Relaxed surfaces of TaNbC2 (R-3m)

Miller indices refer to the conventional cell with roughly a = 3.1 Å, c = 15.4 Å. A slab's termination, or an adsorbate's site, needn't be the most stable one. Unless it was free, the lattice is the bulk crystal's, which may come from another functional.

A (10-14) slab (14 C, 7 Nb and 7 Ta atoms), relaxed in PBEsol:
28
Lattice="3.1429 0 0 0 6.2875 0 0 0 28.2573" pbc="T T F"
C 0 3.159 7.411
C 0 6.277 7.436
Nb 1.571 1.578 7.611
Ta 1.571 4.714 7.605
Ta 0 0.011 9.75
C 1.571 1.559 9.676
Nb 0 3.133 9.748
C 1.571 4.73 9.65
C 0 0.014 11.924
Ta 1.571 1.569 11.888
C 0 3.129 11.943
Nb 1.571 4.718 11.886
C 1.571 1.586 14.121
Ta 0 3.142 14.129
C 1.571 4.698 14.136
Nb 0 6.286 14.129
C 0 3.155 16.314
C 0 6.27 16.333
Nb 1.571 1.566 16.371
Ta 1.571 4.714 16.369
Nb 0 3.151 18.509
Ta 0 6.272 18.508
C 1.571 1.554 18.607
C 1.571 4.725 18.581
Nb 1.571 4.706 20.647
Ta 1.571 1.57 20.652
C 0 0.007 20.822
C 0 3.125 20.846
